Relaxed crystal structures

HoTa7O19 (P-6c2), relaxed in r2SCAN:
{"group": "P-6c2", "cell": {"a": 6.207, "c": 19.88}, "sites": [["Ho", "2a", 0, 0, 0], ["Ta", "2c", "1/3", "2/3", 0], ["Ta", "12l", 0.0269, 0.3332, 0.1556], ["O", "4g", 0, 0, 0.1308], ["O", "4h", "1/3", "2/3", 0.166], ["O", "6k", 0.0451, 0.2898, 0.25], ["O", "12l", 0.0962, 0.3766, 0.0556], ["O", "12l", 0.4204, 0.0869, 0.6532]]}

Ta2O3(TeO3)2 (P21/c), relaxed in r2SCAN:
{"group": "P2_1/c", "cell": {"a": 7.155, "b": 7.557, "c": 14.731, "beta": 102.78}, "sites": [["Ta", "4e", 0.0538, 0.2011, 0.9329], ["Ta", "4e", 0.3671, 0.0042, 0.5986], ["Te", "4e", 0.1292, 0.6367, 0.8162], ["Te", "4e", 0.461, 0.064, 0.8338], ["O", "2a", 0, 0, 0], ["O", "2d", 0.5, 0, 0.5], ["O", "4e", 0.0946, 0.5923, 0.6886], ["O", "4e", 0.1142, 0.0977, 0.3531], ["O", "4e", 0.1751, 0.6705, 0.0526], ["O", "4e", 0.2076, 0.196, 0.5439], ["O", "4e", 0.2771, 0.0487, 0.7202], ["O", "4e", 0.2845, 0.065, 0.9104], ["O", "4e", 0.3986, 0.657, 0.8327], ["O", "4e", 0.4803, 0.1914, 0.3284]]}
